Relaxed structures from a DFT study of amorphous Ru20Al80; melt-quenched

They can include metastable forms, forms that only their symmetry keeps from distorting, and reference structures, such as a clean host or a free molecule. Many lattices were held, and may come from another functional. Learned potentials proposed many of the starting structures, and made any amorphous part.

A cell of the glass (112 Al and 28 Ru atoms), relaxed in PBEsol with its volume free:
140
Lattice="12.997 0 0 0 12.997 0 0 0 12.997" pbc="T T T"
Al 11.216 5.067 0.139
Al 11.943 8.608 0.24
Al 0.314 0.279 0.338
Al 5.618 4.19 0.271
Al 5.043 12.206 0.331
Al 0.805 3.785 0.488
Al 5.242 7.478 0.463
Al 7.387 2.078 0.593
Al 8.146 5.132 0.665
Ru 11.7 2.409 0.764
Ru 5.006 1.755 1.134
Al 7.017 10.295 1.123
Al 0.458 10.693 1.139
Ru 7.649 7.611 1.209
Al 3.358 9.779 1.579
Al 9.85 0.95 1.793
Ru 2.05 1.936 1.888
Al 0.897 7.799 2.004
Al 10.35 11.248 1.953
Al 2.333 12.382 2.084
Al 6.764 0.107 2.187
Ru 1.687 5.393 2.208
Al 11.163 6.879 2.297
Al 3.475 7.213 2.343
Al 9.637 3.666 2.405
Al 3.823 3.887 2.446
Al 6.088 5.837 2.449
Al 12.317 4.283 2.534
Al 9.371 8.905 2.523
Ru 12.083 9.31 2.62
Al 12.695 1.337 2.847
Al 6.381 3.224 2.844
Al 5.077 11.165 2.932
Al 6.217 8.482 3.059
Al 8.661 6.266 3.297
Al 4.253 1.131 3.36
Al 1.583 10.076 3.622
Al 12.484 11.646 3.614
Al 1.488 3.467 3.828
Al 8.293 1.448 3.928
Ru 3.9 9.182 3.957
Ru 10.771 5.206 4.133
Al 0.139 6.404 4.224
Al 10.266 12.853 4.286
Al 2.973 5.609 4.402
Al 1.98 0.903 4.523
Ru 8.196 3.846 4.533
Ru 10.239 10.265 4.474
Ru 5.288 4.803 4.661
Al 6.23 12.7 4.682
Al 11.033 2.796 4.804
Al 8.238 8.553 5.041
Al 12.489 9.23 5.124
Al 5.937 9.984 5.231
Ru 12.528 0.653 5.256
Al 4.857 7.292 5.277
Al 10.667 7.369 5.443
Al 3.543 11.293 5.394
Al 8.25 11.323 5.401
Al 6.057 2.601 5.467
Al 7.25 6.033 5.671
Al 2.293 8.382 5.698
Al 3.399 3.126 5.762
Ru 4.394 0.713 5.903
Al 1.017 11.667 5.855
Al 0.651 2.737 6.277
Al 12.117 5.076 6.284
Al 11.416 11.59 6.403
Al 8.625 2.533 6.524
Al 9.538 5.084 6.464
Al 1.809 5.33 6.749
Ru 0.264 7.39 6.727
Al 9.811 9.601 6.874
Ru 4.345 9.399 7.049
Al 6.854 0.521 7.105
Al 11.17 1.2 7.191
Al 5.147 4.636 7.271
Ru 8.856 7.364 7.317
Al 2.284 0.734 7.377
Al 7.044 9.141 7.45
Al 0.207 9.741 7.691
Al 4.919 11.881 7.684
Al 5.065 7.207 8.032
Al 9.028 11.739 8.035
Al 4.643 2.063 8.067
Ru 2.312 3.242 8.21
Al 2.501 10.99 8.245
Ru 0.214 12.301 8.171
Al 2.383 8.036 8.336
Al 11.257 7.988 8.326
Ru 8.865 1.096 8.449
Al 12.729 3.771 8.484
Al 7.535 5.59 8.525
Ru 10.938 5.501 8.68
Al 10.152 3.151 8.849
Al 7.119 2.925 8.988
Al 0.443 6.264 8.961
Al 3.363 5.427 9.114
Al 11.268 10.729 9.162
Al 0.637 1.564 9.319
Al 5.325 9.806 9.512
Al 11.178 0.405 9.62
Ru 6.86 7.8 9.609
Al 6.977 12.606 9.629
Al 9.276 7.308 9.86
Al 8.381 9.827 9.905
Al 3.193 1.928 10.266
Al 5.092 3.996 10.496
Al 0.26 8.71 10.542
Al 2.74 9.631 10.485
Al 4.265 12.137 10.605
Al 1.597 4.315 10.687
Ru 9.473 11.947 10.685
Al 1.198 12.344 10.67
Al 8.62 1.458 10.83
Al 9.546 4.844 10.833
Ru 2.108 6.93 10.752
Al 4.595 7.389 10.825
Al 11.641 6.538 10.921
Ru 10.86 9.023 11.039
Al 11.847 2.804 11.164
Al 7.041 6.036 11.341
Al 5.604 1.524 11.572
Ru 7.413 3.568 11.568
Ru 6.683 11.138 11.626
Ru 1.186 2.066 11.804
Al 11.929 11.137 11.834
Al 6.995 8.65 11.934
Al 4.635 9.846 12.219
Al 10.818 0.459 12.346
Al 9.562 7.319 12.625
Al 9.277 10.097 12.62
Ru 2.454 11.141 12.613
Al 2.96 0.592 12.741
Al 3.315 3.119 12.728
Al 9.602 3.051 12.746
Al 2.049 8.55 12.727
Al 0.618 6.339 12.762
Al 3.25 5.793 12.862
Al 8.31 12.499 12.984

A cell of the glass (112 Al and 28 Ru atoms), relaxed in PBEsol with its volume free:
140
Lattice="13.0181 0 0 0 13.0181 0 0 0 13.0181" pbc="T T T"
Al 10.948 3.037 0.133
Al 8.928 6.814 0.24
Al 7.886 2.479 0.452
Al 9.389 11.204 0.719
Al 5.358 3.544 0.88
Al 2.986 7.192 0.899
Al 5.877 6.576 0.975
Al 11.428 7.233 1.078
Al 3.033 1.231 1.26
Al 0.74 3.129 1.323
Al 4.715 9.321 1.356
Ru 5.855 1.119 1.496
Al 10.953 0.454 1.591
Al 2.154 11.058 1.594
Al 4.604 11.999 1.566
Al 0.783 5.92 1.717
Al 8.197 4.754 1.805
Ru 7.081 11.002 1.796
Al 8.602 8.951 1.915
Al 11.848 11.033 1.922
Al 8.202 0.336 1.999
Al 0.581 8.731 2.249
Al 0.577 0.106 2.431
Ru 9.712 2.444 2.383
Al 3.298 4.776 2.447
Al 10.92 4.638 2.496
Ru 9.594 6.796 2.759
Ru 4.484 7.494 2.942
Ru 5.834 4.919 3.039
Al 4.382 2.329 3.22
Al 7.119 2.589 3.172
Ru 1.779 2.117 3.373
Al 7.059 7.18 3.448
Al 10.885 8.984 3.428
Al 12.191 2.233 3.508
Al 9.323 11.358 3.514
Al 3.107 9.56 3.607
Ru 0.742 10.839 3.65
Al 6.12 12.642 3.595
Al 5.931 9.703 3.72
Al 2.989 12.639 3.737
Al 12.139 6.647 3.775
Al 2.263 6.871 3.937
Al 0.939 4.385 4.143
Al 8.031 4.854 4.376
Ru 8.452 9.152 4.411
Al 8.576 0.699 4.706
Al 10.033 2.971 4.804
Al 0.304 8.754 5.013
Al 0.689 0.302 5.056
Al 5.307 3.771 5.16
Al 5.043 6.398 5.156
Al 9.535 6.835 5.273
Al 11.941 11.162 5.415
Ru 4.654 11.719 5.446
Al 11.229 0.687 5.635
Al 5.35 1.156 5.625
Al 2.757 2.585 5.622
Al 11.629 4.927 5.782
Ru 0.652 6.324 5.792
Al 2.099 10.754 5.753
Al 7.105 10.972 5.77
Ru 9.46 11.759 6.044
Al 4.434 9.31 6.069
Al 7.514 2.796 6.18
Al 7.069 8.292 6.292
Al 10.045 9.206 6.278
Ru 9.299 4.558 6.52
Al 2.758 5.244 6.459
Al 2.844 0.161 6.568
Al 2.357 7.943 6.663
Ru 9.5 1.646 7.014
Al 7.193 5.696 6.978
Al 12.105 7.645 7.238
Ru 4.943 4.786 7.35
Al 7.714 0.074 7.384
Al 0.481 4.562 7.662
Al 5.043 7.285 7.74
Al 11.197 3.226 7.844
Ru 11.476 10.414 7.82
Al 0.459 12.226 7.929
Al 5.133 12.741 7.868
Al 9.721 6.445 8.015
Ru 3.155 11.009 8.018
Al 0.782 9.525 8.089
Al 5.877 2.61 8.22
Al 10.646 12.705 8.158
Al 5.67 9.949 8.342
Al 8.73 10.521 8.313
Al 3.207 2.917 8.398
Ru 1.312 6.82 8.736
Al 8.591 3.719 8.799
Al 7.569 7.883 9.098
Al 2.664 0.238 9.217
Al 0.423 2.175 9.248
Al 3.509 5.641 9.189
Al 3.113 8.64 9.203
Al 10.672 8.602 9.33
Al 9.096 1.206 9.522
Al 12.035 6.216 9.538
Al 6.235 5.403 9.616
Ru 4.756 1.294 9.946
Al 6.953 12.657 9.87
Al 1.785 10.87 10.127
Al 12.067 11.138 10.121
Al 1.42 4.476 10.164
Al 4.555 11.562 10.19
Ru 7.165 10.136 10.405
Al 11.382 3.881 10.508
Ru 0.636 0.08 10.621
Al 0.223 8.47 10.569
Al 6.882 2.281 10.762
Al 9.273 5.717 10.799
Al 9.35 11.482 10.794
Al 11.43 1.208 10.934
Al 4.51 3.57 10.919
Al 5.111 8.689 10.913
Al 2.153 6.838 11.229
Ru 9.174 3.011 11.254
Al 8.962 8.623 11.325
Al 2.51 1.753 11.443
Ru 6.953 7.064 11.555
Ru 11.067 7.342 11.578
Al 4.629 6.081 11.709
Ru 0.328 3.006 11.864
Al 7.245 4.649 12.151
Al 2.774 9.361 12.177
Al 4.901 0.647 12.294
Al 9.31 0.656 12.291
Al 12.726 5.5 12.314
Al 2.657 12.206 12.297
Ru 11.317 11.986 12.408
Al 0.495 10.711 12.519
Ru 4.927 10.812 12.462
Al 11.259 9.508 12.588
Al 7.067 12.154 12.602
Al 2.573 4.364 12.747
Al 6.95 9.311 12.857
Al 0.156 0.686 12.969
Ru 0.666 7.864 12.991

A cell of the glass (112 Al and 28 Ru atoms), relaxed in PBEsol with its volume free:
140
Lattice="12.9661 0 0 0 12.9661 0 0 0 12.9661" pbc="T T T"
Al 7.044 2.645 0.02
Al 3.858 5.202 0.135
Al 2.393 3.045 0.322
Al 2.03 0.443 0.487
Al 9.228 4.224 0.472
Al 6.582 10.336 0.492
Al 6.661 5.291 0.65
Ru 8.803 9.202 0.705
Ru 3.976 7.527 0.814
Ru 12.895 9.211 0.877
Al 10.979 10.839 0.9
Al 11.433 5.855 0.976
Al 2.31 9.186 0.989
Al 3.648 11.409 0.981
Ru 9.15 1.797 1.12
Al 1.338 6.67 1.063
Al 8.883 6.753 1.172
Ru 4.864 3.332 1.313
Al 6.442 7.803 1.347
Ru 0.318 4.198 1.43
Al 8.344 12.199 1.367
Al 0.025 1.58 1.573
Al 4.205 0.936 1.876
Al 1.187 11.266 2.231
Ru 5.657 11.962 2.247
Al 10.838 8.529 2.302
Al 6.837 1.274 2.375
Al 10.781 0.298 2.506
Al 10.945 3.39 2.488
Ru 2.273 2.192 2.712
Al 2.599 4.607 2.653
Al 5.023 5.713 2.703
Al 4.875 9.501 2.689
Al 7.095 3.834 2.841
Ru 9.649 10.801 3.038
Al 3.095 7.464 3.205
Al 8.075 8.78 3.19
Ru 7.473 6.249 3.332
Al 0.58 8.767 3.252
Al 12.929 5.697 3.413
Al 10.025 5.838 3.379
Al 11.958 10.97 3.648
Al 9.07 1.991 3.689
Al 4.688 2.849 3.772
Al 3.473 11.677 3.823
Al 7.443 11.428 3.908
Al 0.769 0.532 3.984
Al 0.208 3.107 3.954
Al 5.491 0.284 4.497
Al 5.739 7.527 4.774
Ru 1.147 11.183 4.755
Al 9.754 12.411 4.899
Ru 11.34 1.538 4.989
Ru 1.28 7.178 4.961
Al 10.207 9.351 4.977
Ru 6.93 2.394 5.074
Al 2.566 3.17 5.212
Al 8.497 4.534 5.152
Al 3.451 5.81 5.218
Al 2.789 9.322 5.241
Al 11.625 6.947 5.266
Ru 3.012 0.701 5.429
Al 5.911 4.787 5.372
Al 8.534 7.278 5.442
Al 11.152 3.991 5.527
Al 5.821 10.198 5.489
Al 0.005 9.227 5.922
Al 12.274 12.456 6.125
Al 0.849 4.938 6.201
Al 9.147 1.984 6.323
Al 0.807 1.718 6.454
Al 7.294 12.938 6.529
Al 4.766 2.089 6.553
Al 4.38 12.031 6.675
Al 8.33 10.455 6.758
Ru 9.946 5.756 6.905
Ru 5.129 6.47 7.068
Al 1.683 11.854 7.158
Al 2.369 7.229 7.275
Ru 9.844 12.695 7.338
Al 6.794 8.308 7.379
Al 4.248 9.015 7.402
Al 10.962 10.561 7.351
Al 7.533 5.708 7.548
Ru 12.851 6.998 7.506
Al 10.548 8.096 7.479
Al 11.455 1.773 7.581
Al 6.971 2.974 7.574
Al 3.473 4.542 7.693
Al 2.93 1.039 8.104
Ru 6.109 10.889 8.214
Al 11.892 4.858 8.275
Al 9.423 3.91 8.646
Al 0.067 9.305 8.581
Al 1.181 3.427 8.733
Al 5.735 0.355 9.036
Ru 0.532 1.009 8.967
Al 9.121 1.414 9.09
Al 5.623 4.896 9.081
Al 3.718 11.241 9.094
Ru 4.607 2.565 9.216
Al 8.3 11.895 9.176
Al 9.304 6.697 9.339
Ru 3.712 6.832 9.393
Al 11.397 12.535 9.377
Al 1.262 6.096 9.505
Al 7.957 9.303 9.475
Al 2.491 8.995 9.715
Ru 6.865 6.986 9.776
Al 11.825 7.221 9.842
Al 5.264 8.889 9.777
Al 10.615 9.662 9.835
Al 1.074 11.632 9.888
Al 11.755 2.697 10.056
Al 6.965 2.593 10.216
Al 3.311 4.486 10.507
Al 2.29 1.805 10.658
Al 6.091 11.183 10.834
Al 8.017 5.065 11.099
Ru 9.42 2.852 11.182
Al 10.853 5.115 11.159
Al 0.355 8.992 11.34
Al 3.512 12.348 11.449
Ru 5.7 4.31 11.539
Ru 11.728 11.212 11.501
Al 8.122 0.511 11.582
Al 0.02 0.613 11.556
Al 5.21 6.864 11.63
Al 0.732 4.347 11.672
Al 2.459 7.144 11.66
Al 9.098 10.821 11.721
Al 7.889 7.94 11.818
Al 4.623 2.06 11.863
Ru 12.799 6.63 12.046
Al 4.168 9.517 12.105
Al 10.887 8.378 12.44
Al 10.578 0.342 12.5
Al 0.942 11.223 12.649
Al 11.526 2.861 12.784
Al 5.861 12.882 12.86
